Relaxed surfaces of Ge3Co18Au20 (I4/mmm)

Miller indices refer to the conventional cell with roughly a = 2.9 Å, c = 146.6 Å. A slab's termination, or an adsorbate's site, needn't be the most stable one. Unless it was free, the lattice is the bulk crystal's, which may come from another functional.

A (001) slab (20 Au, 18 Co and 3 Ge atoms, net moment 32.7 μB), relaxed in r2SCAN with the first 36 atoms held:
41
Lattice="2.8525 0 0 0 2.8525 0 0 0 85.5702" pbc="T T F"
Au 1.426 1.426 13.531
Au 0 0 15.671
Au 1.426 1.426 17.813
Au 0 0 19.953
Au 1.426 1.426 22.097
Au 0 0 24.237
Au 1.426 1.426 26.381
Au 0 0 28.52
Au 1.426 1.426 30.663
Au 0 0 32.802
Au 1.426 1.426 34.944
Au 0 0 37.088
Au 1.426 1.426 39.224
Au 0 0 41.373
Au 1.426 1.426 43.534
Ge 1.426 1.426 46.045
Co 0 0 47.516
Co 1.426 1.426 48.911
Co 0 0 50.244
Co 1.426 1.426 51.634
Co 0 0 52.999
Co 1.426 1.426 54.37
Co 0 0 55.753
Co 1.426 1.426 57.081
Co 0 0 58.509
Ge 1.426 1.426 59.917
Co 0 0 61.324
Co 1.426 1.426 62.753
Co 0 0 64.081
Co 1.426 1.426 65.464
Co 0 0 66.834
Co 1.426 1.426 68.199
Co 0 0 69.59
Co 1.426 1.426 70.922
Co 0 0 72.318
Ge 1.426 1.426 73.789
Au 0 0 7.144
Au 1.426 1.426 9.253
Au 0 0 11.389
Au 1.426 1.426 76.28
Au 0 0 78.403

A (001) slab (20 Au, 18 Co and 3 Ge atoms, net moment 32.8 μB), relaxed in r2SCAN with the first 35 atoms held:
41
Lattice="2.8525 0 0 0 2.8525 0 0 0 85.2091" pbc="T T F"
Co 0 0 12.7
Co 1.426 1.426 14.064
Co 0 0 15.435
Co 1.426 1.426 16.818
Co 0 0 18.146
Co 1.426 1.426 19.575
Ge 0 0 20.982
Co 1.426 1.426 22.389
Co 0 0 23.818
Co 1.426 1.426 25.146
Co 0 0 26.529
Co 1.426 1.426 27.899
Co 0 0 29.264
Co 1.426 1.426 30.655
Co 0 0 31.987
Co 1.426 1.426 33.383
Ge 0 0 34.854
Au 0 0 37.364
Au 1.426 1.426 39.525
Au 0 0 41.675
Au 1.426 1.426 43.811
Au 0 0 45.954
Au 1.426 1.426 48.096
Au 0 0 50.236
Au 1.426 1.426 52.378
Au 0 0 54.518
Au 1.426 1.426 56.662
Au 0 0 58.801
Au 1.426 1.426 60.945
Au 0 0 63.085
Au 1.426 1.426 65.227
Au 0 0 67.367
Au 1.426 1.426 69.509
Au 0 0 71.652
Au 1.426 1.426 73.789
Ge 0 0 6.995
Co 1.426 1.426 8.663
Co 0 0 9.942
Co 1.426 1.426 11.324
Au 0 0 75.922
Au 1.426 1.426 78.032
